Relaxed structures: amorphous SiO2/HfO2 with an oxide layer of 50% Ba and 50% Eu

Each slab has the added oxide between SiO2 below and HfO2 above. Learned potentials melted, quenched and relaxed it. DFT then relaxed only its middle, for up to 12 steps.

A slab (Ba4Eu4Hf24O106Si24), relaxed in r2SCAN:
162
Lattice="10.5 0 0 0 10.5 0 0 0 29" pbc="T T F"
O 1.267 0.123 5.066
O 2.345 2.781 5.238
O 0.49 7.967 5.171
O 6.557 0.323 5.261
O 9.202 10.196 5.307
O 3.813 0.568 5.378
O 9.549 5.747 5.559
Si 0.176 9.542 5.638
Si 2.338 1.19 5.696
O 1.743 5.409 5.724
O 5.148 8.707 5.667
O 7.135 4.186 5.884
Si 5.132 10.328 5.924
O 4.388 4.452 5.952
Si 0.481 6.482 5.957
O 7.004 6.656 5.98
Si 2.765 4.144 6.093
Si 7.849 10.387 6.192
Si 8.097 5.47 6.26
Si 6.256 7.944 6.599
Si 5.749 4.013 6.775
O 7.51 8.94 6.862
O 1.971 1.234 7.279
O 5.652 2.505 7.329
O 0.181 9.492 7.253
O 5.297 0.058 7.549
O 7.8 0.941 7.453
O 0.517 6.892 7.531
O 2.685 3.723 7.664
O 8.501 5.274 7.835
O 5.387 7.601 7.929
Si 6.307 1.23 8.101
O 5.978 4.854 8.165
Si 0.326 8.301 8.321
Si 2.272 2.344 8.409
Si 7.357 5.262 8.986
O 0.984 2.551 9.316
O 1.566 8.63 9.387
O 3.436 1.965 9.517
Si 5.695 7.488 9.491
O 7.105 6.71 9.644
O 9.798 7.973 9.566
O 6.382 1.412 9.698
O 4.504 6.616 10.146
O 5.853 8.932 10.198
O 7.769 4.356 10.283
Si 0.544 8.198 10.638
O 3.345 4.317 10.885
Si 3.215 2.686 10.982
Ba 9.998 2.006 11.15
Si 6.03 1.572 11.278
Si 4.28 5.553 11.339
O 1.199 6.981 11.447
O 8.199 9.513 11.387
O 0.286 9.507 11.557
O 4.612 2.19 11.692
Si 6.643 9.18 11.651
Si 7.149 4.219 11.81
O 7.116 2.581 11.931
O 5.704 4.946 11.88
Ba 3.372 9.529 11.919
O 2.089 2.208 12.026
O 6.009 0.166 12.05
O 3.572 6.416 12.513
Si 9.396 9.489 12.539
O 6.103 8.129 12.675
Si 1.946 6.633 12.891
O 8.037 4.669 13.061
O 9.418 0.388 13.292
O 9.327 8.128 13.321
O 1.496 5.253 13.486
O 10.014 2.989 13.721
O 1.906 7.965 13.753
Eu 1.753 3.277 14.112
O 3.82 9.797 14.218
Si 8.902 4.024 14.341
Ba 5.631 7.06 14.907
O 9.592 5.303 15.054
Ba 5.218 1.073 15.417
O 8.017 3.152 15.404
Eu 9.708 1.143 15.459
Eu 9.584 8.134 15.493
Hf 2.508 9.021 15.471
O 0.71 9.938 15.529
O 3.223 2.933 15.784
O 8.166 10.184 15.991
O 0.687 3.672 16.119
O 7.762 7.062 16.124
O 3.371 7.376 16.32
O 0.693 6.711 16.383
Si 0.023 5.193 16.469
O 3.493 10.244 16.742
Hf 2.372 3.289 17.547
O 9.26 5.154 17.599
O 9.09 1.518 17.711
O 6.417 1.337 17.793
Eu 7.714 3.345 17.785
O 9.213 8.552 17.84
O 1.183 1.576 17.865
O 1.18 5.026 17.941
O 6.478 5.317 17.883
Hf 2.416 6.734 17.968
O 6.563 8.629 17.966
Hf 7.943 10.282 18.017
Hf 7.828 6.915 18.075
O 1.624 8.694 18.1
O 3.622 4.81 18.221
Hf 2.518 0.115 18.39
O 3.628 1.987 18.541
O 4.065 7.116 19.148
Hf 10.325 1.662 19.435
Hf 5.192 5.269 19.372
Hf 10.494 8.568 19.439
Hf 5.301 1.459 19.461
Hf 10.365 5.03 19.529
Hf 5.332 8.614 19.523
O 9.147 3.375 19.565
O 9.268 6.792 19.609
O 4.092 10.193 19.555
O 9.302 10.33 19.578
O 6.1 3.362 19.756
O 1.203 3.329 19.924
O 1.293 6.801 19.873
O 6.51 6.866 19.938
O 6.601 10.356 19.938
O 1.235 10.404 19.983
O 0.085 1.595 21.568
O 5.331 1.601 21.573
O 0.076 5.099 21.572
O 5.328 5.095 21.558
O 0.078 8.589 21.573
O 5.331 8.59 21.566
O 2.609 1.593 21.767
O 7.857 1.597 21.761
O 2.602 5.094 21.76
O 7.855 5.097 21.77
O 2.606 8.593 21.761
O 7.857 8.598 21.774
Hf 1.492 3.344 22.051
Hf 6.741 3.347 22.051
Hf 1.488 6.844 22.055
Hf 6.743 6.846 22.052
Hf 1.494 10.343 22.052
Hf 6.744 10.347 22.057
Hf 4.079 5.094 23.143
Hf 4.077 8.591 23.149
Hf 4.077 1.594 23.156
Hf 9.328 1.597 23.15
Hf 9.326 5.096 23.159
Hf 9.329 8.595 23.16
O 0.121 3.347 23.523
O 5.371 3.351 23.524
O 0.12 6.846 23.533
O 5.37 6.841 23.519
O 0.122 10.346 23.523
O 5.37 10.344 23.524
O 2.93 3.345 23.577
O 8.18 3.344 23.58
O 2.93 6.844 23.576
O 8.179 6.847 23.585
O 2.931 10.342 23.58
O 8.182 10.353 23.585

A slab (Ba4Eu4Hf24O106Si24), relaxed in r2SCAN:
162
Lattice="10.5 0 0 0 10.5 0 0 0 30" pbc="T T F"
O 7.506 3.908 5.385
O 5.923 6.235 5.575
O 10.264 2.8 5.663
Si 6.281 4.722 6.146
Si 8.931 3.667 6.171
O 4.933 3.802 6.218
O 3.517 6.931 6.204
O 5.306 8.948 6.217
O 1.143 0.468 6.293
O 2.437 2.69 6.299
Si 5.055 7.336 6.441
O 4.754 1.205 6.51
O 9.44 5.187 6.481
Si 0.943 2.064 6.578
O 1.452 8.335 6.699
Si 3.985 2.627 6.848
O 1.377 5.684 7.024
Si 2.263 7.018 7.207
Si 4.836 10.209 7.175
Si 1.723 9.815 7.278
O 8.547 2.899 7.554
O 6.855 5.044 7.636
O 3.308 9.922 7.603
Si 10.419 5.594 7.702
O 5.298 7.05 8.028
O 0.447 2.175 8.148
O 3.798 2.827 8.452
O 10.167 6.987 8.479
O 5.816 10.239 8.481
Si 6.586 6.3 8.62
Si 9.658 3 8.733
O 7.691 7.498 8.685
O 1.031 9.946 8.699
O 2.628 7.058 8.787
O 10.247 4.505 8.885
Si 9.094 7.4 9.621
Si 3.562 2.348 9.939
O 6.273 5.835 10.123
Si 0.301 9.929 10.123
Si 5.514 10.366 10.066
O 9.766 0.644 10.169
O 8.97 2.882 10.198
Si 2.422 6.306 10.242
O 9.739 8.698 10.33
O 4.751 1.377 10.379
O 2.066 4.641 10.39
O 4.38 9.258 10.478
O 8.934 6.32 10.814
O 3.86 6.301 10.946
O 6.8 10.369 10.968
O 1.367 7.025 11.149
Si 9.668 1.839 11.247
O 0.746 2.395 11.437
Si 5.385 6.287 11.387
O 1.323 10.064 11.362
Si 1.413 3.887 11.738
O 5.605 7.726 12.126
Si 4.421 8.921 12.098
O 0.224 4.801 12.312
Si 9.363 5.727 12.285
O 5.507 5.041 12.418
O 8.902 1.545 12.594
O 8.194 4.625 12.606
O 4.598 10.417 12.738
O 2.519 3.478 12.844
Eu 0.857 8.37 12.832
Eu 6.731 0.956 12.901
Eu 2.486 1.073 12.858
O 3.169 8.322 12.886
Si 6.763 4.486 13.349
O 9.652 6.899 13.355
O 6.351 2.999 13.837
O 1.024 10.336 14.078
Ba 3.349 5.91 14.239
O 6.831 5.613 14.48
O 6.582 0.025 14.854
O 3.086 1.018 14.956
O 1.727 7.883 15.021
Hf 2.277 9.736 15.543
O 6.155 7.827 15.59
Si 6.325 6.204 15.915
Ba 9.568 1.083 15.972
Si 6.282 9.404 16.021
Ba 4.973 2.051 16.231
O 4.924 5.441 16.229
Ba 9.668 7.466 16.183
O 4.778 9.815 16.642
O 7.666 5.984 16.787
O 7.741 9.599 16.809
O 0.84 10.029 16.791
O 9.927 3.287 18.332
O 5.921 3.324 18.369
O 2.682 3.363 18.465
O 9.998 5.945 18.494
O 2.661 8.661 18.493
O 9.588 0.637 18.556
O 2.75 0.655 18.564
O 6.151 0.676 18.578
Eu 7.914 4.664 18.584
O 2.64 5.849 18.612
O 9.694 8.63 18.58
O 5.929 5.914 18.744
O 6.145 8.652 18.674
Hf 4.378 4.635 18.938
Hf 0.938 9.819 18.881
Hf 4.422 9.797 18.866
Hf 7.9 9.768 18.909
Hf 0.978 4.528 18.984
Hf 2.698 1.97 20.109
Hf 6.127 2.009 20.075
Hf 9.688 1.99 20.055
Hf 2.664 7.237 20.113
Hf 9.734 7.196 20.109
O 7.919 2.999 20.179
Hf 6.114 7.252 20.167
O 0.949 8.351 20.345
O 0.944 3.104 20.394
O 4.39 3.149 20.366
O 7.949 8.322 20.361
O 4.356 8.368 20.355
O 0.93 0.591 20.512
O 7.981 5.862 20.529
O 7.908 0.539 20.583
O 4.413 0.587 20.556
O 0.93 5.801 20.614
O 4.316 5.827 20.632
O 2.659 6.976 22.245
O 6.157 6.98 22.244
O 9.663 6.976 22.248
O 2.66 1.728 22.261
O 6.161 1.732 22.261
O 9.661 1.727 22.262
O 2.66 4.446 22.445
O 9.664 4.446 22.443
O 6.162 4.451 22.448
O 2.659 9.701 22.452
O 6.162 9.704 22.455
O 9.66 9.7 22.452
Hf 0.91 0.315 22.743
Hf 4.41 0.315 22.743
Hf 7.912 0.316 22.745
Hf 0.912 5.563 22.727
Hf 4.41 5.562 22.726
Hf 7.914 5.562 22.724
Hf 2.661 2.978 23.843
Hf 6.162 2.98 23.842
Hf 9.663 2.98 23.842
Hf 2.659 8.222 23.834
Hf 6.16 8.223 23.834
Hf 9.66 8.224 23.835
O 0.914 1.681 24.219
O 4.412 1.681 24.218
O 7.912 1.683 24.22
O 0.913 6.926 24.203
O 4.409 6.925 24.202
O 7.909 6.928 24.198
O 0.911 4.125 24.261
O 4.41 4.123 24.259
O 7.914 4.125 24.257
O 0.908 9.368 24.265
O 4.408 9.366 24.263
O 7.911 9.368 24.267

A slab (Ba4Eu4Hf24O106Si24), relaxed in r2SCAN:
162
Lattice="10.5 0 0 0 10.5 0 0 0 30" pbc="T T F"
O 0.204 5.249 5.436
O 2.096 7.242 5.569
O 9.776 2.42 5.691
O 7.091 1.838 5.836
O 10 7.893 5.792
O 7.37 8.236 5.774
O 4.869 7.239 5.905
O 8.949 10.359 5.9
Si 0.604 6.722 6.056
Si 8.625 1.405 6.322
Si 10.411 3.842 6.273
O 4.255 3.054 6.441
Si 3.409 7.758 6.414
Si 8.78 8.806 6.373
O 3.461 9.398 6.438
Si 6.324 7.329 6.627
Si 5.748 2.313 6.724
O 7.015 5.874 6.816
O 1.421 3.504 6.856
O 5.224 0.851 7.245
O 9.135 4.276 7.186
O 2.651 1.291 7.432
Si 2.862 2.906 7.362
Si 3.783 0.12 7.47
O 6.499 3.457 7.596
Si 7.624 4.631 7.64
O 0.657 6.54 7.674
O 3.221 7.095 7.892
O 8.755 1.414 7.966
O 8.639 8.682 8.021
O 6.136 8.044 8.09
Si 1.826 6.92 8.715
O 3.176 3.6 8.821
O 3.758 9.966 8.931
Si 7.291 8.768 8.98
O 7.843 4.937 9.204
O 7.026 10.352 9.228
Si 8.182 0.999 9.431
O 1.758 8.277 9.626
O 1.864 5.708 9.794
O 7.411 2.354 9.905
Si 2.687 4.323 10.19
Si 2.836 9.434 10.191
Si 8.065 3.765 10.329
O 7.774 7.962 10.278
O 9.676 3.722 10.459
O 9.184 0.525 10.551
O 1.685 3.313 10.936
O 3.854 4.788 11.205
O 3.962 8.909 11.217
O 1.828 10.285 11.158
Si 0.25 3.511 11.669
Ba 0.128 7.123 11.717
O 7.378 3.937 11.784
Si 7.58 7.835 11.886
O 8.054 6.327 12.249
O 6.031 7.928 12.161
Si 5.01 9.118 12.44
O 5.707 0.049 12.606
O 0.248 4.82 12.632
O 10.309 2.334 12.669
O 8.522 8.798 12.709
Eu 8.866 0.55 12.751
Si 4.122 4.976 12.832
Si 1.667 10.107 12.821
Si 7.216 5.085 12.922
O 5.658 5.447 13.035
O 1.937 8.445 13.059
O 3.191 6.216 13.378
O 2.788 0.488 13.519
O 0.225 10.191 13.482
O 3.871 3.598 13.585
Eu 4.571 1.562 13.8
O 4.372 8.602 13.882
Si 3.007 7.688 14.049
O 7.877 4.694 14.308
Eu 9.766 3.663 14.463
O 8.332 1.725 14.639
O 2.563 7.752 15.576
O 4.867 0.827 15.904
O 0.042 5.725 15.916
Ba 10.405 8.328 16.174
Ba 5.521 8.533 16.382
O 5.13 5.88 16.475
Eu 7.974 1.68 16.75
O 9.626 3.132 16.701
O 6.141 3.283 16.796
Si 6.179 4.904 17.149
O 7.978 9.873 17.14
O 7.69 5.545 17.209
O 3.057 3.11 17.326
Hf 4.685 1.963 17.399
Hf 9.694 4.942 17.447
Ba 2.761 6.151 17.615
O 9.514 6.9 18.525
O 3.979 8.601 18.548
O 6.059 0.933 18.613
O 0.834 4.436 18.697
O 1.19 8.354 18.666
O 5.915 4.877 18.8
O 1.042 0.877 18.869
O 3.545 1.091 18.961
Hf 1.981 2.729 18.955
O 6.662 8.01 19.014
Hf 7.577 9.977 19.075
O 8.696 1.215 19.201
O 8.717 4.375 19.341
Hf 2.458 9.77 19.304
Hf 7.672 6.181 19.399
O 3.372 3.402 20.154
O 3.881 6.353 20.153
Hf 10.413 7.839 20.233
O 9.143 9.443 20.201
Hf 4.953 8.015 20.292
Hf 10.198 0.798 20.37
Hf 5.034 0.986 20.468
Hf 4.861 4.637 20.516
Hf 10.273 4.705 20.515
O 0.631 2.732 20.775
O 3.788 9.732 20.8
O 6.324 9.941 20.825
O 5.939 2.752 20.923
O 1.047 6.249 20.89
O 9.001 6.387 20.882
O 1.065 9.719 20.894
O 6.291 6.254 20.955
O 5.04 1.019 22.548
O 10.292 1.02 22.547
O 10.291 4.519 22.545
O 5.041 8.018 22.546
O 10.29 8.025 22.546
O 5.04 4.519 22.55
O 2.32 1.024 22.742
O 7.569 1.017 22.747
O 2.319 4.522 22.744
O 7.567 4.516 22.744
O 2.318 8.024 22.739
O 7.568 8.02 22.745
Hf 1.205 2.772 23.03
Hf 6.454 2.766 23.033
Hf 1.205 6.274 23.027
Hf 6.455 6.268 23.032
Hf 1.202 9.774 23.028
Hf 6.454 9.769 23.033
Hf 3.788 1.02 24.133
Hf 9.042 1.018 24.135
Hf 3.791 4.521 24.135
Hf 9.042 4.518 24.131
Hf 3.788 8.022 24.13
Hf 9.041 8.021 24.133
O 5.085 2.769 24.507
O 10.336 2.772 24.503
O 5.087 6.273 24.506
O 10.337 6.273 24.5
O 5.079 9.769 24.501
O 10.332 9.774 24.502
O 2.643 2.773 24.559
O 7.895 2.769 24.56
O 2.645 6.274 24.554
O 7.897 6.268 24.555
O 2.638 9.773 24.558
O 7.89 9.77 24.566

A slab (Ba4Eu4Hf24O106Si24), relaxed in r2SCAN:
162
Lattice="10.5 0 0 0 10.5 0 0 0 30" pbc="T T F"
O 7.592 0.254 5.485
O 5.003 0.852 5.476
O 8.409 8.034 5.49
O 10.147 10.115 5.711
O 2.281 0.068 5.762
O 4.732 4.597 5.925
O 7.334 5.437 5.862
O 6.743 2.852 6.031
Si 8.635 9.6 6.013
Si 6.46 1.243 6.145
O 3.147 2.494 6.229
O 2.041 4.934 6.199
Si 3.574 0.929 6.274
O 9.927 5.965 6.295
Si 8.407 6.592 6.321
Si 6.264 4.363 6.48
Si 3.355 4.049 6.614
Si 0.918 10.482 6.66
Si 0.693 5.272 7.066
O 0.814 1.424 7.382
O 8.428 9.501 7.622
O 3.861 0.274 7.749
O 6.341 0.931 7.738
O 0.218 3.897 7.731
O 7.872 6.981 7.813
O 5.873 8.886 7.929
O 0.94 9.397 7.864
O 6.105 4.55 8.112
O 3.555 4.084 8.239
O 1.153 6.205 8.294
Si 7.405 8.448 8.317
Si 5.293 10.36 8.39
Si 0.314 2.493 8.472
O 9.287 2.164 8.865
Si 4.897 4.13 9.153
Si 0.484 9.341 9.445
O 9.851 10.445 9.714
O 1.181 2.672 9.838
O 5.038 2.658 9.794
Si 0.677 6.314 9.842
O 10.476 7.818 9.829
O 7.601 8.66 9.953
O 5.011 10.26 9.961
Si 8.922 1.227 10.201
O 7.284 1.404 10.201
O 10.378 4.926 10.251
O 5.109 5.204 10.371
O 1.665 9.744 10.529
Si 6.108 2.215 10.918
Si 0.275 3.473 10.958
O 1.822 6.441 11.031
O 9.544 2.356 11.277
O 7.582 5.891 11.486
Si 7.751 9.18 11.496
Si 5.013 10.234 11.559
O 6.587 3.524 11.735
Si 6.12 5.133 11.665
O 8.594 0.052 11.758
O 5.325 1.271 12.019
O 6.216 9.304 12.094
Si 2.047 9.73 12.11
O 3.682 9.628 12.214
O 0.878 3.563 12.412
O 10.158 6.349 12.428
Si 1.261 6.79 12.532
O 8.322 8.117 12.582
Si 8.546 6.513 12.654
O 1.394 8.399 12.787
O 1.642 0.459 13.085
O 5.475 5.524 13.054
Eu 9.952 1.239 13.365
O 1.729 6.081 13.88
O 8.318 5.855 14.104
Eu 10.438 4.514 14.192
O 8.967 2.879 14.355
Ba 6.549 3.454 14.492
Ba 5.85 7.623 14.561
O 1.089 2.83 15.136
Eu 2.542 1.265 15.169
O 9.707 0.205 15.299
O 4.645 1.831 15.808
O 6.586 9.892 15.824
Ba 0.986 7.337 16.046
O 8.537 7.836 16.224
O 6.499 5.268 16.393
O 2.322 9.467 16.403
O 9.761 4.928 16.528
O 4.206 7.359 16.491
Hf 8.48 9.832 16.556
O 7.814 1.575 16.837
Eu 9.926 2.512 16.811
Hf 8.173 6.031 16.881
Hf 5.945 0.886 17.025
O 1.366 1.23 17.132
Si 1.285 10.173 17.449
O 10.376 9.432 17.585
Ba 4.261 4.807 17.69
Hf 3.785 8.383 18.006
O 4.542 10.316 18.142
O 7.421 10.027 18.397
O 2.29 7.014 18.467
O 5.409 2.259 18.612
O 2.702 3.004 18.926
O 7.912 6.413 18.876
O 2.138 9.998 18.878
O 10.341 2.811 19.003
Hf 3.546 1.264 19.299
O 5.013 7.451 19.305
O 9.732 0.005 20.145
O 5.427 4.698 20.079
O 0.184 5.274 20.057
Hf 1.195 3.257 20.23
Hf 7.882 10.105 20.235
Hf 1.758 6.633 20.339
Hf 6.252 6.43 20.386
Hf 9.196 6.459 20.45
O 0.068 7.924 20.362
Hf 6.001 2.77 20.486
Hf 0.981 9.83 20.552
O 1.962 1.274 20.787
O 4.597 1.526 20.916
O 7.487 1.451 20.892
O 2.503 4.882 20.943
O 7.733 8.129 20.923
O 7.833 5.069 21.038
O 2.494 8.406 20.992
O 1.142 3.103 22.564
O 6.391 3.106 22.575
O 1.139 6.607 22.568
O 6.387 6.609 22.581
O 1.138 10.098 22.564
O 6.385 10.102 22.576
O 3.671 3.102 22.765
O 8.918 3.104 22.769
O 3.67 6.603 22.762
O 8.916 6.604 22.768
O 3.667 10.1 22.77
O 8.914 10.1 22.773
Hf 2.558 1.351 23.047
Hf 2.556 4.852 23.046
Hf 2.553 8.351 23.049
Hf 7.806 1.352 23.058
Hf 7.803 4.853 23.061
Hf 7.8 8.352 23.063
Hf 5.141 3.101 24.158
Hf 10.396 3.1 24.152
Hf 5.135 6.601 24.162
Hf 10.39 6.601 24.154
Hf 5.139 10.1 24.162
Hf 10.394 10.098 24.154
O 1.189 1.349 24.517
O 6.436 1.354 24.529
O 1.189 4.848 24.521
O 6.435 4.849 24.536
O 1.189 8.354 24.528
O 6.435 8.356 24.541
O 3.994 1.353 24.581
O 9.249 1.352 24.581
O 3.992 4.854 24.578
O 9.248 4.854 24.583
O 3.992 8.348 24.581
O 9.247 8.349 24.585

A slab (Ba4Eu4Hf24O106Si24), relaxed in r2SCAN:
162
Lattice="10.5 0 0 0 10.5 0 0 0 30" pbc="T T F"
O 1.678 7.81 5.365
O 2.26 10.498 5.598
O 1.025 2.388 5.808
O 9.948 6.637 5.83
O 1.518 5.007 5.863
O 4.038 8.484 6.017
O 7.526 5.428 6.136
Si 1.042 6.544 6.147
Si 2.509 8.99 6.123
Si 2.102 1.363 6.473
O 3.497 2.172 6.463
O 5.747 3.474 6.538
O 5.216 6.1 6.498
O 5.687 0.768 6.623
Si 0.705 3.779 6.583
O 9.637 4.157 6.556
Si 9.001 5.64 6.685
Si 6.244 4.941 6.984
Si 4.938 7.596 7.026
Si 4.978 2.168 7.077
O 6.199 8.6 7.298
O 1.365 6.654 7.746
O 2.074 9.091 7.676
Si 6.011 10.142 7.764
O 1.629 1.094 8.022
O 0.963 3.523 8.185
O 8.922 6.267 8.177
O 7.383 0.137 8.432
O 4.189 7.248 8.394
O 9.574 1.588 8.481
O 6.573 4.87 8.591
O 4.911 2.234 8.721
Si 1.471 7.997 8.671
Si 0.591 2.062 8.825
O 4.709 10.22 8.79
O 10.448 8.305 9.098
Si 8.236 1.189 9.3
Si 6.04 3.365 9.357
Si 9.361 7.085 9.532
O 7.413 2.563 9.562
Si 3.868 7.345 9.954
O 2.258 7.588 10.025
Si 4.125 10.131 10.318
O 0.78 2.104 10.429
O 8.166 7.634 10.391
O 2.564 10.258 10.417
O 4.276 5.909 10.479
O 10.206 6.058 10.574
O 8.503 0.439 10.717
O 2.919 3.57 10.834
O 5.515 3.826 10.815
O 4.586 8.551 10.757
O 4.851 0.671 11.337
Si 4.106 4.534 11.324
Si 1.646 2.87 11.572
Ba 7.049 5.91 11.765
Ba 0.896 9.31 11.822
Si 0.105 5.679 12.113
O 0.781 4.146 12.179
Si 8.293 0.876 12.266
O 8.88 2.323 12.464
O 2.023 1.908 12.801
O 4.045 5.078 12.81
O 1.185 6.678 12.792
O 6.809 0.701 12.898
Si 5.22 1.069 12.86
O 9.337 5.477 13.121
O 9.126 10.132 13.061
O 5.048 2.681 13.175
O 4.305 0.448 14.051
O 6.593 4.848 14.124
Eu 9.771 3.343 14.168
Eu 2.462 5.435 14.319
Si 5.577 3.661 14.425
Hf 2.868 2.041 14.729
Si 8.942 10.181 14.679
O 1.491 3.552 14.869
O 9.007 1.25 15.055
O 4.186 4.014 15.249
O 7.466 9.765 15.255
O 6.319 2.572 15.407
O 1.632 0.77 15.536
O 9.993 9.248 15.454
Ba 8.056 6.494 15.802
Hf 7.223 1.075 16.134
O 8.978 4.015 16.153
O 2.702 6.51 16.281
Ba 4.225 8.912 16.266
O 5.725 7.032 16.405
O 3.582 1.794 16.731
O 0.046 7.27 16.905
Si 10.254 8.848 17.037
Eu 4.641 5.372 17.308
Hf 1.842 0.955 17.505
O 8.487 1.462 17.575
O 1.007 9.607 17.74
O 6.152 0.416 17.785
Hf 9.458 3.334 17.888
O 0.575 2.335 17.97
Hf 1.596 6.485 17.991
O 9.081 9.186 18.133
O 5.484 3.455 18.235
Hf 4.589 1.648 18.496
O 2.679 4.889 18.517
O 10.171 5.128 18.531
O 3.363 10.365 18.513
O 3.146 7.582 18.73
O 6.174 5.8 19.106
Hf 7.524 1.028 19.309
O 2.894 2.177 19.432
O 8.166 2.928 19.477
O 0.646 7.412 19.733
Hf 6.426 3.986 20.045
Hf 2.905 9.069 19.989
O 5.892 1.809 20.082
Hf 9.909 9.036 20.059
Hf 2.772 3.926 20.244
Hf 9.846 5.859 20.322
O 8.618 7.513 20.288
Eu 6.41 7.594 20.354
O 4.737 9.302 20.595
O 8.291 10.235 20.61
O 1.137 9.944 20.67
O 4.581 4.599 20.781
O 1.083 4.837 20.808
O 8.069 5.032 20.81
O 2.892 3.453 22.381
O 6.394 3.453 22.382
O 9.894 3.454 22.384
O 2.894 8.703 22.369
O 6.391 8.705 22.37
O 9.894 8.708 22.368
O 2.893 0.729 22.564
O 6.393 0.73 22.568
O 9.893 0.734 22.566
O 2.894 5.977 22.575
O 6.394 5.978 22.574
O 9.894 5.98 22.564
Hf 4.642 10.113 22.85
Hf 1.143 4.862 22.865
Hf 4.643 4.863 22.866
Hf 8.144 4.862 22.866
Hf 1.142 10.115 22.852
Hf 8.143 10.116 22.851
Hf 2.893 2.195 23.96
Hf 6.393 2.195 23.962
Hf 9.894 2.196 23.964
Hf 2.894 7.451 23.957
Hf 6.394 7.452 23.956
Hf 9.894 7.45 23.951
O 1.144 3.489 24.337
O 4.642 3.488 24.335
O 8.142 3.488 24.338
O 1.142 8.741 24.322
O 4.641 8.742 24.323
O 8.14 8.741 24.32
O 1.143 1.046 24.383
O 4.641 1.046 24.38
O 8.143 1.046 24.384
O 1.139 6.301 24.386
O 4.644 6.302 24.389
O 8.147 6.302 24.386

A slab (Ba4Eu4Hf24O106Si24), relaxed in r2SCAN:
162
Lattice="10.5 0 0 0 10.5 0 0 0 30" pbc="T T F"
O 5.72 2.302 5.437
O 0.426 2.668 5.372
O 3.056 2.138 5.494
O 8.345 2.953 5.524
O 6.562 4.777 6.002
Si 6.883 3.196 6.132
Si 9.728 3.36 6.232
Si 4.426 1.811 6.285
Si 1.737 2.535 6.327
O 4.343 6.039 6.327
O 10.031 4.957 6.357
O 3.531 8.483 6.405
O 1.696 6.511 6.505
O 4.562 0.267 6.661
Si 3.181 6.99 6.907
O 1.871 3.975 7.096
Si 5.746 5.693 7.051
Si 0.891 5.282 7.197
O 1.403 1.349 7.404
O 6.633 6.939 7.539
Si 4.098 9.515 7.528
O 4.299 2.592 7.708
O 6.863 2.815 7.727
O 9.836 2.84 7.787
O 10.207 8.165 8.248
O 9.449 0.381 8.261
Si 0.095 1.511 8.359
O 5.412 4.876 8.413
O 5.341 8.984 8.417
Si 5.512 3.273 8.527
O 3.284 7.019 8.541
O 7.892 8.933 8.589
O 0.522 5.616 8.736
Si 6.588 8.017 8.743
O 2.936 9.624 8.679
Si 9.349 9.407 8.863
Si 0.11 7.04 9.359
Si 2.821 8.208 9.571
O 0.362 1.878 9.944
O 5.791 2.868 10.059
O 1.338 7.8 10.063
O 6.778 7.338 10.224
O 7.539 4.821 10.397
O 9.436 6.733 10.439
O 9.643 9.548 10.439
O 8.394 2.409 10.646
Si 7.89 6.287 10.919
O 3.662 8.152 10.941
Si 7.084 3.345 10.993
Si 9.888 2.253 11.226
Si 9.909 9.873 11.984
O 2.787 0.753 12.157
O 9.927 0.958 12.229
O 10.328 3.487 12.229
Si 3.307 7.361 12.397
O 0.902 9.293 12.398
O 6.705 3.338 12.507
O 7.99 6.491 12.495
O 1.913 6.603 12.469
O 4.646 6.641 12.844
Ba 6.319 8.65 12.82
Eu 10.296 6.927 13.048
O 8.993 9.031 12.968
Si 2.24 9.96 13.013
O 3.249 8.757 13.367
Si 2.797 1.664 13.575
O 1.955 3.043 13.635
Si 0.365 3.486 13.817
Ba 5.105 4.418 13.913
O 4.3 1.831 14.033
O 1.969 0.409 14.344
O 0.282 5.012 14.486
O 10.049 2.525 14.793
O 6.487 10.05 14.936
O 0.208 7.652 15.104
Ba 9.982 10.158 15.469
Eu 5.477 1.415 15.855
O 6.809 3.107 15.989
O 5.633 7.66 16.04
Si 6.597 9.011 16.218
O 4.041 3.383 16.274
Hf 0.406 6.206 16.301
Eu 8.85 3.157 16.594
O 8.107 8.781 16.623
O 2.118 9.668 16.89
O 2.281 6.104 17.025
Eu 3.642 8.141 17.041
O 9.265 5.4 17.057
O 5.576 9.913 17.246
O 9.259 1.175 17.442
O 1.84 2.057 17.422
Si 3.28 2.787 17.524
Ba 5.81 5.208 17.655
O 4.194 1.517 18.126
Hf 2.075 0.295 18.455
O 0.37 6.89 18.606
O 3.399 3.929 18.74
O 7.883 3.967 18.745
O 0.444 4.312 19.014
O 3.898 6.842 19.01
O 3.673 9.532 19.012
O 0.314 9.885 19.025
Hf 8.914 0.294 19.113
Hf 2.091 5.643 19.102
O 7.373 9.453 19.132
Hf 5.582 0.03 19.249
O 7.082 1.429 19.238
Hf 9.143 5.583 19.173
O 7.308 6.551 19.275
O 2.027 1.76 20.143
O 9.365 1.799 20.364
Hf 7.486 3.001 20.416
Hf 0.368 8.282 20.397
Hf 3.852 2.822 20.541
Hf 0.493 2.994 20.523
Hf 7.552 8.061 20.51
Hf 3.615 8.187 20.53
O 1.957 6.943 20.634
O 4.926 1.225 20.689
O 9.323 6.99 20.67
O 5.64 3.927 20.824
O 5.564 8.989 20.835
O 2.18 4.243 20.996
O 9.115 4.282 20.965
O 2.067 9.421 21.001
O 9.128 9.461 20.958
O 0.358 3.004 22.609
O 3.86 3.004 22.606
O 7.368 3.002 22.609
O 0.357 8.256 22.598
O 3.859 8.256 22.599
O 7.363 8.251 22.601
O 0.357 0.282 22.793
O 3.862 0.282 22.795
O 7.361 0.279 22.79
O 0.356 5.53 22.801
O 3.857 5.529 22.802
O 7.36 5.528 22.801
Hf 2.106 4.415 23.091
Hf 5.608 4.417 23.093
Hf 9.108 4.411 23.096
Hf 2.108 9.668 23.079
Hf 5.61 9.665 23.082
Hf 9.109 9.662 23.079
Hf 0.358 1.747 24.188
Hf 7.361 1.744 24.188
Hf 3.861 1.751 24.188
Hf 0.357 7.003 24.185
Hf 3.856 7.004 24.185
Hf 7.359 7.001 24.187
O 2.108 0.601 24.607
O 5.613 0.6 24.611
O 9.107 0.596 24.609
O 2.11 3.042 24.563
O 5.608 3.043 24.562
O 9.109 3.039 24.571
O 2.106 5.854 24.615
O 5.608 5.856 24.615
O 9.106 5.852 24.618
O 2.105 8.296 24.551
O 5.605 8.297 24.557
O 9.108 8.294 24.557
